Relaxed structures from a DFT study of an O vacancy near the interface of amorphous Al2O3 on β-Ga2O3(-201)

They can include metastable forms and reference structures, such as a clean host or a free molecule. Learned potentials proposed many of the starting structures, and made any amorphous part.

A reaction's end (Al48Ga60H2O161), relaxed in r2SCAN under constraints:
271
Lattice="10.5862 0 0 0.3246 10.5813 0 0 0 25.3893" pbc="T T T"
Al 0.463 9.931 0.025
Ga 5.972 8.678 0.125
Ga 3.681 6.654 0.216
Ga 9.881 2.253 0.344
Ga 7.832 0.142 0.418
Ga 1.694 4.232 0.439
O 3.383 4.852 0.819
O 5.451 6.938 0.785
O 7.61 9.072 1.034
O 0.989 2.667 1.082
O 0.402 5.512 1.071
O 4.767 9.947 1.103
O 9.596 0.466 1.175
O 3.885 1.906 1.237
O 6.208 4.016 1.16
O 8.392 6.132 1.164
O 6.656 1.43 1.263
O 2.614 7.689 1.282
O 10.494 8.489 1.308
O 1.854 10.425 1.31
O 8.818 3.385 1.408
Ga 6.462 5.881 2.023
Ga 4.346 3.759 2.087
Ga 2.084 1.597 2.227
Ga 1.047 7.181 2.245
Ga 8.697 8.02 2.184
Ga 3.219 9.27 2.167
Ga 5.075 0.788 2.418
Ga 7.276 2.895 2.482
Ga 9.389 4.942 2.48
Ga 10.851 10.107 2.626
O 4.945 5.306 3.131
O 2.771 3.206 3.161
O 7.128 7.357 3.157
O 3.324 0.38 3.297
O 5.511 2.522 3.334
O 9.905 6.714 3.256
O 7.673 4.635 3.358
O 2.083 6.026 3.428
O 4.296 8.181 3.417
O 1.5 8.829 3.406
O 0.639 1.071 3.484
O 9.268 9.442 3.453
O 6.464 10.25 3.507
O 8.337 1.76 3.593
O 10.533 3.923 3.566
Ga 3.793 6.491 3.965
Ga 5.994 8.531 4.018
Ga 10.021 2.259 4.147
Ga 1.671 4.352 4.072
Ga 7.803 0.097 4.152
Ga 9.769 6.886 5.13
Ga 3.205 0.521 5.155
Ga 5.388 2.65 5.195
Ga 7.572 4.768 5.21
Ga 1.4 8.956 5.248
O 4.908 0.957 5.712
O 7.088 3.078 5.744
O 9.28 5.21 5.716
O 0.866 7.28 5.737
O 3.086 9.431 5.752
O 4.235 3.844 5.941
O 1.51 4.486 5.934
O 3.68 6.606 5.873
O 8.621 8.058 5.947
O 5.873 8.707 5.901
O 7.702 0.259 5.992
O 2.08 1.718 5.963
O 9.89 2.386 5.993
O 6.42 5.959 5.953
O 10.812 10.169 5.978
Ga 0.524 1.137 6.988
Ga 8.122 2.027 7.01
Ga 2.701 3.248 6.984
Ga 10.311 4.146 6.974
Ga 4.865 5.378 6.956
Ga 1.917 6.237 6.956
Ga 7.066 7.489 6.958
Ga 4.112 8.354 6.954
Ga 9.252 9.593 6.98
Ga 6.264 10.486 6.966
O 9.334 0.775 8.002
O 6.563 1.437 8.002
O 0.939 2.902 7.989
O 8.748 3.583 7.982
O 3.119 5.024 7.988
O 0.363 5.668 7.988
O 5.291 7.126 7.989
O 2.537 7.786 7.963
O 7.471 9.232 7.978
O 4.737 9.892 7.993
O 1.566 0.068 8.218
O 3.751 2.188 8.218
O 5.905 4.309 8.217
O 8.095 6.432 8.218
O 10.28 8.536 8.224
Ga 3.26 0.507 8.787
Ga 5.434 2.632 8.82
Ga 7.594 4.757 8.785
Ga 9.796 6.853 8.784
Ga 1.393 8.971 8.78
Ga 0.81 3.049 9.849
Ga 7.338 9.391 9.822
Ga 9.207 0.93 9.859
Ga 2.986 5.154 9.857
Ga 5.179 7.265 9.859
O 0.322 1.364 10.4
O 2.51 3.467 10.407
O 4.675 5.595 10.438
O 6.866 7.722 10.448
O 9.016 9.835 10.44
O 8.052 2.206 10.516
O 5.888 0.029 10.636
O 3.143 0.639 10.644
O 10.233 4.275 10.566
O 7.478 4.917 10.649
O 1.827 6.353 10.636
O 9.675 7.009 10.646
O 4.016 8.453 10.636
O 1.248 9.108 10.64
O 5.323 2.768 10.681
Ga 8.708 3.691 11.621
Ga 1.298 0.287 11.676
Ga 6.606 1.593 11.713
Ga 3.552 2.378 11.655
Ga 5.683 4.529 11.707
Ga 0.27 5.772 11.66
Ga 7.902 6.584 11.655
Ga 2.446 7.883 11.656
Ga 10.089 8.754 11.683
Ga 4.663 9.991 11.663
H 7.314 9.713 12.092
H 7.671 10.321 12.492
O 10.593 10.341 12.63
O 4.77 1.131 12.736
O 1.998 1.797 12.651
O 6.928 3.373 12.731
O 4.121 3.928 12.674
O 9.127 5.384 12.736
O 6.308 6.071 12.703
O 2.852 9.61 12.673
O 9.697 2.599 12.793
O 1.258 4.645 12.829
O 0.7 7.549 12.772
O 8.624 7.991 12.751
O 3.38 6.785 12.94
O 5.58 8.805 12.926
Ga 8.879 0.968 13.199
Ga 0.784 2.957 13.38
Ga 2.913 5.083 13.445
Ga 5.048 7.158 13.501
Ga 7.307 8.864 13.584
Al 2.787 9.734 14.437
Al 4.673 1.199 14.533
Al 6.882 3.405 14.526
Al 9.126 5.515 14.557
Al 0.552 7.649 14.586
O 6.311 1.763 14.963
O 4.432 10.153 14.962
O 1.293 0.259 15.131
O 9.045 0.995 15.132
O 8.535 3.903 15.066
O 10.758 5.984 15.098
O 0.737 2.933 15.213
O 5.657 4.542 15.212
O 2.156 8.239 15.156
O 2.865 5.043 15.258
O 7.983 6.714 15.269
O 5.311 7.363 15.337
O 7.249 9.497 15.261
O 3.532 2.31 15.361
O 9.974 8.761 15.392
Al 6.433 6.076 15.93
Al 1.853 1.731 16.003
Al 7.336 0.711 16.092
Al 4.056 3.904 16.098
Al 10.525 10.39 16.068
Al 9.629 2.743 16.18
Al 5.527 9.063 16.19
Al 1.345 5.155 16.434
Al 8.476 8.345 16.489
O 5.62 0.146 17.045
O 7.963 2.277 17.046
Al 2.323 8.315 16.963
O 0.085 1.379 17.089
O 10.468 4.181 17.177
O 8.688 10.206 17.231
O 1.493 6.782 17.338
O 6.74 8.092 17.345
O 3.931 9.053 17.273
O 2.643 4.176 17.428
O 6.944 5.253 17.39
O 1.021 9.465 17.424
O 2.579 1.045 17.545
O 5.093 3.524 17.664
O 9.303 7.195 17.708
Al 4.072 0.159 17.915
Al 6.971 3.404 18.087
Al 1.038 0.426 18.266
Al 8.215 5.936 18.373
Al 3.804 4.115 18.722
Al 0.327 7.414 18.692
Al 7.776 0.525 18.816
Al 10.212 4.093 18.909
O 8.459 4.245 18.991
Al 6.613 8.262 19.121
O 6.617 1.909 19.16
O 10.692 5.738 19.552
O 2.09 7.898 19.619
O 4.359 0.442 19.665
O 4.168 5.559 19.661
O 7.475 6.798 19.725
O 4.912 8.333 19.718
O 7.532 9.624 19.712
O 1.152 0.166 19.939
O 9.132 0.681 19.881
O 0.46 2.862 19.85
O 10.29 8.578 19.919
O 3.484 2.935 19.998
Al 3.596 7.171 20.118
Al 5.211 2.062 20.277
Al 1.935 3.057 20.815
Al 1.221 9.103 20.842
Al 4.404 9.711 20.795
Al 10.519 1.268 20.894
Al 9.047 9.598 20.867
O 5.812 3.714 20.969
Al 5.024 5.292 21.339
Al 0.32 5.81 21.302
Al 7.981 6.489 21.399
O 1.659 4.648 21.666
O 9.235 5.231 21.838
O 4.078 6.853 21.804
O 2.904 9.421 21.764
O 8.638 8.027 21.928
O 10.594 10.234 21.915
O 5.393 1.468 21.975
O 1.569 1.811 21.95
O 0.898 7.313 21.999
O 6.4 6.234 22.077
O 5.533 9.312 22.087
O 9.492 2.204 22.233
O 8.139 10.546 22.317
Al 6.155 0.062 22.747
Al 5.605 3.128 22.764
O 4.286 4.4 22.766
Al 5.476 7.636 22.828
Al 8.888 3.728 22.897
Al 9.258 0.64 23.213
Al 2.644 4.751 23.167
O 7.191 3.697 23.493
Al 3.099 9.401 23.555
Al 1.737 1.71 23.674
Al 0.974 7.36 23.732
Al 8.622 8.282 23.678
O 6.912 7.956 23.993
O 3.054 0.521 24.1
O 2.06 3.397 24.149
O 2.187 6.121 24.215
O 9.861 7.032 24.241
O 4.261 8.148 24.189
O 1.521 8.943 24.259
O 0.236 1.019 24.355
O 5.271 2.41 24.41
O 9.755 4.137 24.408
O 9.411 9.72 24.401
O 6.199 10.491 24.503
O 8.26 1.666 24.677
Al 4.488 0.963 25.146
Al 6.82 2.874 25.149
Al 9.584 5.647 25.299

A reaction's end (Al48Ga60H2O161), relaxed in r2SCAN:
271
Lattice="10.5862 0 0 0.3246 10.5813 0 0 0 25.3893" pbc="T T T"
Al 0.466 9.93 0.025
Ga 5.975 8.678 0.124
Ga 3.682 6.656 0.215
Ga 9.882 2.256 0.342
Ga 7.835 0.141 0.419
Ga 1.693 4.235 0.434
O 3.382 4.854 0.82
O 5.452 6.94 0.788
O 7.609 9.074 1.037
O 0.988 2.671 1.083
O 0.401 5.513 1.071
O 4.767 9.949 1.103
O 9.597 0.467 1.176
O 3.884 1.908 1.235
O 6.209 4.016 1.156
O 8.39 6.132 1.163
O 6.656 1.43 1.263
O 2.615 7.69 1.284
O 10.493 8.491 1.309
O 1.854 10.427 1.31
O 8.819 3.385 1.41
Ga 6.463 5.882 2.022
Ga 4.345 3.76 2.083
Ga 2.083 1.601 2.225
Ga 1.045 7.185 2.244
Ga 8.697 8.023 2.185
Ga 3.218 9.274 2.166
Ga 5.074 0.79 2.416
Ga 7.276 2.897 2.479
Ga 9.387 4.946 2.479
Ga 10.849 10.112 2.626
O 4.944 5.308 3.128
O 2.77 3.209 3.163
O 7.128 7.36 3.159
O 3.322 0.386 3.295
O 5.508 2.526 3.329
O 9.9 6.718 3.257
O 7.669 4.639 3.355
O 2.079 6.031 3.425
O 4.295 8.189 3.418
O 1.498 8.835 3.406
O 0.636 1.076 3.485
O 9.266 9.446 3.456
O 6.462 10.255 3.509
O 8.332 1.764 3.596
O 10.53 3.929 3.566
Ga 3.79 6.497 3.954
Ga 5.995 8.535 4.018
Ga 10.017 2.264 4.145
Ga 1.667 4.358 4.068
Ga 7.801 0.101 4.155
Ga 9.757 6.899 5.129
Ga 3.196 0.537 5.151
Ga 5.379 2.66 5.187
Ga 7.563 4.782 5.205
Ga 1.389 8.968 5.248
O 4.898 0.971 5.713
O 7.077 3.093 5.743
O 9.27 5.222 5.715
O 0.854 7.292 5.736
O 3.075 9.448 5.751
O 4.228 3.856 5.938
O 1.497 4.501 5.931
O 6.414 5.981 5.937
O 3.671 6.619 5.861
O 5.871 8.724 5.902
O 7.692 0.268 5.995
O 2.063 1.732 5.958
O 9.877 2.401 5.991
O 8.612 8.071 5.951
O 10.799 10.179 5.981
Ga 4.857 5.402 6.936
Ga 4.106 8.368 6.941
Ga 0.508 1.15 6.984
Ga 8.112 2.042 7.005
Ga 2.679 3.269 6.971
Ga 10.294 4.162 6.978
Ga 1.904 6.25 6.952
Ga 7.061 7.5 6.965
Ga 9.241 9.602 6.989
Ga 6.262 10.494 6.968
O 2.53 7.798 7.948
O 9.322 0.794 7.998
O 6.547 1.457 7.996
O 0.92 2.918 7.99
O 8.735 3.595 7.989
O 3.111 5.04 7.981
O 0.353 5.681 7.997
O 5.284 7.142 7.97
O 7.469 9.247 8
O 4.729 9.907 7.985
O 1.544 0.082 8.219
O 3.722 2.204 8.197
O 5.901 4.346 8.201
O 8.093 6.435 8.216
O 10.271 8.542 8.228
Ga 3.244 0.518 8.759
Ga 5.405 2.672 8.755
Ga 7.588 4.77 8.809
Ga 9.784 6.863 8.802
Ga 1.387 8.976 8.775
Ga 9.191 0.962 9.85
Ga 0.787 3.076 9.85
Ga 2.976 5.179 9.85
Ga 5.169 7.284 9.836
Ga 7.378 9.374 9.864
O 0.301 1.392 10.419
O 2.491 3.493 10.396
O 4.667 5.619 10.429
O 6.862 7.702 10.416
O 9.047 9.867 10.444
O 8.015 2.232 10.491
O 3.142 0.651 10.618
O 5.284 2.806 10.619
O 10.214 4.298 10.587
O 1.816 6.375 10.632
O 3.991 8.479 10.57
O 1.255 9.116 10.631
O 5.934 0.007 10.69
O 7.464 4.927 10.675
O 9.654 7.035 10.667
Ga 1.366 0.293 11.62
Ga 6.491 1.618 11.581
Ga 3.531 2.424 11.645
Ga 8.689 3.696 11.63
Ga 2.462 7.894 11.639
Ga 4.655 9.982 11.644
Ga 5.694 4.553 11.686
Ga 0.256 5.806 11.675
Ga 7.875 6.667 11.726
Ga 10.079 8.77 11.69
H 8.038 0.922 12.341
O 2.001 1.821 12.633
O 4.135 3.967 12.648
O 4.733 1.205 12.685
O 6.931 3.265 12.713
O 6.327 6.038 12.728
O 8.482 8.242 12.664
O 2.882 9.617 12.655
O 10.749 10.295 12.658
O 9.767 2.674 12.814
O 1.302 4.705 12.824
O 9.111 5.448 12.763
O 0.666 7.546 12.779
O 5.593 8.783 12.796
O 3.422 6.833 12.932
H 6.705 0.202 13.288
Ga 9.258 0.969 13.283
Ga 0.862 3.033 13.393
Ga 2.961 5.141 13.446
Ga 5.113 7.192 13.5
Ga 7.237 9.309 13.467
Al 2.804 9.714 14.427
Al 4.69 1.18 14.493
Al 6.897 3.359 14.525
Al 9.142 5.481 14.588
Al 0.567 7.625 14.597
O 4.469 10.124 14.921
O 6.318 1.734 14.98
O 1.306 0.227 15.134
O 9.049 0.926 15.116
O 8.555 3.855 15.055
O 0.196 5.951 15.103
O 2.174 8.217 15.15
O 0.752 2.906 15.217
O 5.674 4.497 15.204
O 3.543 2.278 15.342
O 2.885 5.019 15.253
O 8.008 6.639 15.323
O 5.308 7.32 15.341
O 7.262 9.369 15.336
O 9.989 8.717 15.404
Al 6.431 6.035 15.935
Al 1.868 1.694 15.99
Al 7.307 0.635 16.107
Al 4.069 3.867 16.09
Al 10.49 10.331 16.143
Al 9.646 2.733 16.212
Al 5.565 9.008 16.196
Al 1.365 5.139 16.44
Al 8.449 8.252 16.421
O 7.979 2.244 17.039
Al 2.337 8.297 16.958
O 5.642 0.11 17.058
O 0.088 1.353 17.091
O 10.483 4.16 17.181
O 8.73 10.196 17.235
O 1.504 6.767 17.336
O 3.944 9.038 17.258
O 2.655 4.158 17.422
O 6.931 5.207 17.402
O 6.73 8.018 17.373
O 1.035 9.443 17.44
O 2.595 1.026 17.54
O 5.094 3.481 17.659
O 9.305 7.162 17.707
Al 4.088 0.134 17.91
Al 6.981 3.374 18.08
Al 1.06 0.414 18.27
Al 8.202 5.916 18.372
Al 3.816 4.096 18.717
Al 0.324 7.399 18.684
Al 7.796 0.507 18.815
Al 10.222 4.085 18.916
O 8.471 4.225 18.986
Al 6.623 8.238 19.134
O 6.631 1.887 19.16
O 10.71 5.724 19.555
O 2.1 7.884 19.621
O 4.367 0.426 19.662
O 4.179 5.543 19.657
O 7.481 6.772 19.738
O 4.918 8.32 19.721
O 7.545 9.606 19.71
O 1.163 0.153 19.942
O 9.143 0.667 19.889
O 0.47 2.849 19.851
O 10.297 8.563 19.92
O 3.493 2.921 19.998
Al 3.604 7.154 20.115
Al 5.22 2.045 20.273
Al 1.944 3.047 20.816
Al 1.23 9.085 20.841
Al 4.409 9.697 20.795
Al 10.53 1.255 20.897
Al 9.057 9.583 20.867
O 5.821 3.7 20.966
Al 5.034 5.278 21.337
Al 0.331 5.801 21.303
Al 7.99 6.473 21.409
O 1.669 4.638 21.666
O 9.247 5.219 21.842
O 4.085 6.838 21.802
O 2.91 9.41 21.766
O 8.645 8.014 21.93
O 10.602 10.221 21.918
O 5.4 1.455 21.973
O 1.576 1.802 21.952
O 0.905 7.305 22.001
O 6.407 6.22 22.087
O 5.539 9.299 22.087
O 9.499 2.193 22.235
O 8.145 10.531 22.321
Al 6.16 0.05 22.747
Al 5.612 3.116 22.759
O 4.293 4.387 22.762
Al 5.48 7.624 22.829
Al 8.896 3.717 22.898
Al 9.264 0.63 23.212
Al 2.653 4.745 23.166
O 7.196 3.689 23.49
Al 3.101 9.394 23.556
Al 1.741 1.705 23.676
Al 0.977 7.355 23.733
Al 8.625 8.279 23.678
O 6.916 7.951 23.996
O 3.057 0.515 24.101
O 2.065 3.392 24.149
O 2.189 6.113 24.216
O 9.864 7.027 24.243
O 4.263 8.14 24.189
O 1.525 8.937 24.262
O 0.24 1.015 24.357
O 5.274 2.404 24.407
O 9.758 4.129 24.413
O 9.415 9.716 24.405
O 6.201 10.485 24.503
O 8.262 1.662 24.678
Al 4.49 0.959 25.145
Al 6.821 2.871 25.147
Al 9.583 5.644 25.299

A reaction's end (Al48Ga60H2O161), relaxed in r2SCAN:
271
Lattice="10.5862 0 0 0.3246 10.5813 0 0 0 25.3893" pbc="T T T"
Al 0.463 9.929 0.029
Ga 5.97 8.678 0.132
Ga 3.68 6.651 0.217
Ga 7.834 0.14 0.424
Ga 9.882 2.249 0.351
Ga 1.693 4.23 0.441
O 3.384 4.848 0.813
O 5.452 6.935 0.782
O 7.611 9.068 1.032
O 0.992 2.662 1.08
O 0.403 5.51 1.07
O 4.766 9.943 1.104
O 9.598 0.463 1.177
O 3.886 1.901 1.238
O 6.208 4.012 1.161
O 8.391 6.13 1.166
O 6.656 1.428 1.262
O 2.614 7.686 1.281
O 10.496 8.486 1.308
O 1.856 10.42 1.309
O 8.817 3.382 1.406
Ga 6.462 5.878 2.023
Ga 4.347 3.755 2.087
Ga 2.087 1.591 2.228
Ga 1.049 7.176 2.246
Ga 8.699 8.016 2.186
Ga 3.22 9.264 2.171
Ga 5.077 0.782 2.42
Ga 7.278 2.891 2.485
Ga 9.39 4.939 2.482
Ga 10.855 10.101 2.629
O 4.947 5.3 3.127
O 2.774 3.201 3.154
O 7.129 7.352 3.155
O 3.329 0.371 3.298
O 5.514 2.513 3.336
O 9.909 6.709 3.256
O 7.675 4.629 3.359
O 2.087 6.018 3.424
O 4.3 8.173 3.417
O 1.506 8.823 3.405
O 0.643 1.066 3.48
O 9.27 9.437 3.45
O 6.468 10.241 3.505
O 8.341 1.751 3.588
O 10.538 3.915 3.558
Ga 3.796 6.483 3.967
Ga 5.997 8.524 4.021
Ga 10.025 2.252 4.143
Ga 1.675 4.345 4.07
Ga 7.806 0.091 4.153
Ga 9.778 6.875 5.131
Ga 3.22 0.503 5.159
Ga 5.4 2.632 5.2
Ga 7.581 4.755 5.212
Ga 1.412 8.941 5.249
O 4.923 0.938 5.713
O 7.101 3.062 5.74
O 9.293 5.195 5.707
O 0.878 7.265 5.733
O 3.1 9.412 5.752
O 4.245 3.828 5.937
O 1.522 4.468 5.929
O 3.688 6.59 5.873
O 8.63 8.048 5.943
O 5.882 8.694 5.904
O 7.712 0.246 5.991
O 2.095 1.702 5.958
O 9.904 2.37 5.986
O 6.428 5.945 5.952
O 10.824 10.156 5.971
Ga 0.54 1.12 6.983
Ga 8.134 2.01 7.008
Ga 2.717 3.227 6.984
Ga 10.328 4.127 6.964
Ga 4.875 5.359 6.957
Ga 1.932 6.22 6.952
Ga 7.075 7.478 6.959
Ga 4.123 8.339 6.961
Ga 9.262 9.582 6.978
Ga 6.276 10.471 6.978
O 9.352 0.759 7.994
O 6.577 1.42 8.004
O 0.956 2.881 7.981
O 8.763 3.567 7.966
O 3.129 5.003 7.985
O 0.379 5.65 7.975
O 5.298 7.106 7.989
O 2.55 7.769 7.968
O 7.485 9.218 7.985
O 4.749 9.872 8.002
O 1.585 0.052 8.214
O 3.768 2.166 8.221
O 5.914 4.283 8.209
O 8.11 6.411 8.198
O 10.297 8.522 8.211
Ga 3.276 0.488 8.804
Ga 5.451 2.61 8.836
Ga 7.606 4.737 8.765
Ga 9.811 6.836 8.761
Ga 1.404 8.959 8.779
Ga 0.835 3.019 9.842
Ga 7.363 9.367 9.841
Ga 9.227 0.913 9.851
Ga 2.997 5.125 9.855
Ga 5.19 7.237 9.861
O 0.344 1.337 10.396
O 2.53 3.439 10.409
O 4.686 5.561 10.429
O 6.885 7.688 10.419
O 9.042 9.818 10.435
O 8.069 2.192 10.482
O 10.254 4.247 10.54
O 7.489 4.892 10.622
O 1.846 6.335 10.633
O 9.701 6.987 10.615
O 1.27 9.095 10.64
O 3.17 0.602 10.659
O 5.347 2.725 10.695
O 4.059 8.42 10.688
O 6.254 10.564 10.688
Ga 8.722 3.663 11.589
Ga 0.279 5.75 11.627
Ga 7.911 6.555 11.601
Ga 1.321 0.267 11.677
Ga 6.679 1.521 11.746
Ga 3.581 2.335 11.655
Ga 5.691 4.489 11.697
Ga 2.452 7.868 11.66
Ga 10.101 8.745 11.679
Ga 4.726 9.949 11.722
H 7.323 9.611 12.317
O 10.598 10.331 12.638
O 2.009 1.778 12.653
O 6.945 3.372 12.719
O 4.125 3.9 12.674
O 9.142 5.354 12.679
O 6.298 6.049 12.673
O 8.654 7.946 12.69
O 2.878 9.587 12.684
H 7.661 10.174 12.698
O 4.772 1.096 12.754
O 9.704 2.585 12.782
O 1.25 4.634 12.824
O 0.708 7.55 12.775
O 3.358 6.761 12.95
O 5.684 8.744 12.997
Ga 8.855 0.955 13.169
Ga 0.787 2.938 13.363
Ga 2.909 5.05 13.433
Ga 5.025 7.131 13.479
Ga 7.386 8.472 13.835
Al 2.8 9.727 14.438
Al 4.683 1.185 14.543
Al 6.885 3.398 14.501
Al 9.117 5.512 14.475
Al 0.526 7.667 14.588
O 6.315 1.765 14.96
O 8.533 3.926 15.041
O 7.87 6.732 15.022
O 4.436 10.14 14.974
O 1.316 0.281 15.114
O 9.04 0.991 15.124
O 10.712 6.005 15.096
O 0.739 2.95 15.204
O 5.638 4.523 15.182
O 2.132 8.253 15.164
O 2.85 5.043 15.251
O 5.293 7.359 15.348
O 7.275 9.482 15.335
O 3.541 2.309 15.367
O 9.951 8.796 15.417
Al 6.41 6.05 15.852
Al 1.863 1.758 16.003
Al 10.593 10.431 15.996
Al 7.336 0.747 16.103
Al 4.048 3.912 16.089
Al 9.625 2.771 16.164
Al 5.524 9.075 16.208
Al 1.329 5.162 16.423
Al 8.476 8.54 16.647
O 5.594 0.179 17.044
O 7.958 2.331 17.016
Al 2.313 8.323 16.967
O 0.085 1.397 17.068
O 10.456 4.197 17.175
O 6.985 5.294 17.311
O 1.476 6.789 17.336
O 3.92 9.061 17.286
O 8.645 10.281 17.308
O 2.631 4.178 17.422
O 6.743 8.141 17.393
O 1.019 9.489 17.407
O 2.568 1.063 17.55
O 5.099 3.585 17.661
O 9.285 7.249 17.701
Al 4.056 0.172 17.919
Al 6.97 3.436 18.064
Al 1.022 0.445 18.26
Al 8.197 5.981 18.355
Al 3.792 4.141 18.717
Al 0.326 7.427 18.7
Al 7.739 0.549 18.873
Al 10.187 4.112 18.905
O 8.433 4.285 18.977
O 6.601 1.942 19.149
Al 6.584 8.279 19.16
O 10.669 5.757 19.551
O 2.068 7.909 19.618
O 4.349 0.46 19.669
O 4.149 5.58 19.666
O 7.457 6.809 19.727
O 4.884 8.351 19.735
O 0.437 2.882 19.849
O 7.504 9.64 19.755
O 1.129 0.181 19.933
O 9.107 0.701 19.914
O 10.272 8.597 19.916
O 3.472 2.954 19.989
Al 3.572 7.187 20.134
Al 5.197 2.086 20.278
Al 1.92 3.07 20.806
Al 1.204 9.121 20.845
Al 4.389 9.735 20.806
Al 10.506 1.282 20.904
Al 9.037 9.607 20.888
O 5.798 3.729 20.973
Al 5.006 5.303 21.345
Al 0.305 5.817 21.303
Al 7.969 6.492 21.402
O 1.648 4.659 21.661
O 9.222 5.234 21.837
O 4.06 6.861 21.814
O 2.887 9.432 21.764
O 1.562 1.823 21.944
O 8.631 8.028 21.932
O 10.588 10.24 21.921
O 5.391 1.479 21.971
O 0.885 7.32 21.997
O 6.385 6.246 22.076
O 5.516 9.325 22.096
O 9.487 2.21 22.242
O 8.133 10.549 22.332
Al 6.146 0.072 22.753
Al 5.598 3.138 22.768
O 4.275 4.406 22.77
Al 5.465 7.646 22.835
Al 8.882 3.734 22.904
Al 9.253 0.647 23.226
Al 2.631 4.756 23.167
O 7.185 3.701 23.496
Al 3.092 9.404 23.558
Al 1.731 1.714 23.671
Al 0.967 7.363 23.732
Al 8.615 8.284 23.685
O 6.904 7.961 23.994
O 3.05 0.526 24.096
O 2.051 3.4 24.145
O 2.179 6.125 24.214
O 9.855 7.033 24.242
O 4.253 8.151 24.193
O 1.516 8.944 24.258
O 0.235 1.02 24.356
O 5.267 2.411 24.41
O 9.752 4.143 24.407
O 9.41 9.721 24.405
O 6.193 10.494 24.506
O 8.26 1.666 24.679
Al 4.484 0.963 25.147
Al 6.817 2.871 25.153
Al 9.584 5.649 25.302
